Relaxed structures: Im-3m Fe(110) on P4/mmm BaNb4O6(001)

6 cells of Fe(110) on 2 of BaNb4O6(001), with [1-10] along [100]; the film is strained by +3.5% and −2.4% in the plane and −0.7% along its normal. The learned potential PET-MAD placed the film on the substrate, for up to three pairs of terminations. DFT then relaxed up to 6 Å on each side of the interface, with the rest of the substrate held and the rest of the film rigid, and the same atoms of each slab alone.

The interface (Ba4Fe36Nb16O24), relaxed in r2SCAN+rVV10:
80
Lattice="4.1809 0 0 0 8.3617 0 0 0 40.32" pbc="T T F"
O 2.086 2.09 6.746
O 2.086 6.27 6.746
Ba 0.002 0.001 6.854
Ba 0.002 4.182 6.854
O 2.088 -0.001 8.693
O 4.18 2.092 8.693
O 2.088 4.18 8.693
O 4.18 6.273 8.693
Nb 2.091 2.091 8.786
Nb 2.091 6.272 8.786
Nb 2.092 0.003 10.825
Nb 4.179 2.088 10.825
Nb 2.092 4.183 10.825
O 4.18 4.178 10.8
Nb 4.179 6.269 10.825
O 4.18 8.359 10.8
Nb 2.09 2.09 12.84
Nb 2.09 6.271 12.84
O 2.09 0 12.932
O 0 2.09 12.932
O 2.09 4.181 12.932
O 0 6.271 12.932
Ba 0 0 14.918
O 2.09 2.09 14.918
Ba 0 4.181 14.918
O 2.09 6.271 14.918
O 2.09 0.008 16.926
O 0 2.077 16.898
O 2.09 4.179 16.865
O 0 6.287 16.897
Nb 2.09 2.089 17.011
Nb 2.09 6.278 17.017
Nb 2.09 0.002 19.047
Nb 0 2.091 19.014
O 0 4.179 19.037
Nb 2.09 4.17 18.974
Nb 0 6.277 18.994
O 0 0.004 19.051
O 2.09 4.179 21.014
O 2.09 0.011 21.138
O 4.18 2.029 21.097
O 0 6.309 21.091
Nb 2.09 6.253 21.154
Nb 2.09 2.147 21.405
Fe 4.18 6.445 23.163
Fe 2.091 8.007 23.224
Fe 4.18 1.055 23.326
Fe 0 3.711 23.469
Fe 2.09 5.046 23.463
Fe 2.09 2.365 23.686
Fe 2.091 6.572 25.325
Fe 0.001 7.921 25.306
Fe 0 5.174 25.396
Fe 2.091 0.892 25.456
Fe 0 2.341 25.475
Fe 2.09 3.792 25.521
Fe 0.001 0.934 27.446
Fe 0.001 6.56 27.42
Fe 2.091 7.909 27.45
Fe 2.091 2.338 27.482
Fe 0 3.772 27.464
Fe 2.091 5.194 27.459
Fe 2.091 0.969 29.484
Fe 0.001 2.362 29.484
Fe 2.091 3.756 29.484
Fe 0.001 5.149 29.484
Fe 2.091 6.543 29.484
Fe 0.001 7.937 29.484
Fe 0.001 0.969 31.49
Fe 2.091 2.362 31.49
Fe 0.001 3.756 31.49
Fe 2.091 5.149 31.49
Fe 0.001 6.543 31.49
Fe 2.091 7.937 31.49
Fe 2.091 0.969 33.496
Fe 0.001 2.362 33.496
Fe 2.091 3.756 33.496
Fe 0.001 5.149 33.496
Fe 2.091 6.543 33.496
Fe 0.001 7.937 33.496

The strained slab of Im-3m Fe(110) alone (Fe36), relaxed in r2SCAN+rVV10:
36
Lattice="4.1809 0 0 0 8.3617 0 0 0 23.04" pbc="T T F"
Fe 0.004 1.284 6.497
Fe 2.095 2.678 6.497
Fe 0.004 4.071 6.497
Fe 2.095 5.465 6.497
Fe 0.004 6.859 6.497
Fe 2.095 8.252 6.497
Fe 2.095 1.284 8.487
Fe 0.004 2.678 8.487
Fe 2.095 4.071 8.487
Fe 0.004 5.465 8.487
Fe 2.095 6.859 8.487
Fe 0.004 8.252 8.487
Fe 0.004 1.284 10.508
Fe 2.095 2.678 10.508
Fe 0.004 4.072 10.508
Fe 2.095 5.465 10.508
Fe 0.004 6.859 10.508
Fe 2.095 8.252 10.508
Fe 2.095 1.284 12.523
Fe 0.004 2.678 12.523
Fe 2.095 4.071 12.523
Fe 0.004 5.465 12.523
Fe 2.095 6.859 12.523
Fe 0.004 8.252 12.523
Fe 0.004 1.284 14.528
Fe 2.095 2.678 14.528
Fe 0.004 4.071 14.528
Fe 2.095 5.465 14.528
Fe 0.004 6.859 14.528
Fe 2.095 8.252 14.528
Fe 2.095 1.284 16.534
Fe 0.004 2.678 16.534
Fe 2.095 4.071 16.534
Fe 0.004 5.465 16.534
Fe 2.095 6.859 16.534
Fe 0.004 8.252 16.534

The interface (Ba4Fe36Nb16O24), relaxed in r2SCAN+rVV10:
80
Lattice="4.1809 0 0 0 8.3617 0 0 0 40.96" pbc="T T F"
O 2.089 0.001 6.584
O 0 2.088 6.587
O 2.089 4.181 6.584
O 0 6.269 6.587
Nb 2.097 2.096 6.706
Nb 2.097 6.277 6.706
Nb 0.002 2.088 8.64
Nb 2.094 4.172 8.641
Nb 0.002 6.269 8.64
Nb 2.094 8.353 8.641
O 0.003 4.178 8.746
O 0.003 8.359 8.746
Nb 2.092 2.09 10.727
Nb 2.092 6.271 10.727
O 2.091 -0.001 10.799
O 0 2.087 10.798
O 2.091 4.18 10.799
O 0 6.268 10.798
Ba 0 0 12.775
O 2.09 2.09 12.775
Ba 0 4.181 12.775
O 2.09 6.271 12.775
O 2.09 0 14.762
O 0 2.09 14.762
O 2.09 4.181 14.762
O 0 6.271 14.762
Nb 2.09 2.09 14.853
Nb 2.09 6.271 14.853
O 0 0 16.883
Nb 0.001 2.091 16.869
O 0 4.181 16.884
Nb 2.09 4.182 16.87
Nb 0 6.272 16.871
Nb 2.09 8.36 16.87
O 2.091 0.001 18.986
O 0 2.09 18.985
Nb 2.091 2.09 18.975
O 2.091 4.183 18.986
Nb 2.09 6.272 18.988
O 4.18 6.271 18.988
O 2.088 2.097 20.904
O 2.085 6.279 20.911
Ba 0.001 0.017 21.104
Ba 0.005 4.154 21.102
Fe 2.106 2.076 24.211
Fe 0.015 6.256 24.329
Fe 2.111 7.675 24.349
Fe 0.015 0.662 24.394
Fe 0.017 3.488 24.393
Fe 2.11 4.837 24.352
Fe 2.107 0.69 26.33
Fe 2.107 3.459 26.33
Fe 2.108 6.256 26.34
Fe 0.017 2.075 26.352
Fe 0.017 4.868 26.356
Fe 0.017 7.643 26.356
Fe 0.017 0.685 28.372
Fe 2.107 2.074 28.374
Fe 0.017 3.464 28.373
Fe 2.107 4.857 28.374
Fe 0.017 6.256 28.384
Fe 2.107 7.654 28.374
Fe 2.107 0.681 30.401
Fe 0.017 2.075 30.401
Fe 2.107 3.468 30.401
Fe 0.017 4.862 30.401
Fe 2.107 6.255 30.401
Fe 0.017 7.649 30.401
Fe 0.017 0.681 32.407
Fe 2.107 2.075 32.407
Fe 0.017 3.468 32.407
Fe 2.107 4.862 32.407
Fe 0.017 6.255 32.407
Fe 2.107 7.649 32.407
Fe 2.107 0.681 34.412
Fe 0.017 2.075 34.412
Fe 2.107 3.468 34.412
Fe 0.017 4.862 34.412
Fe 2.107 6.255 34.412
Fe 0.017 7.649 34.412
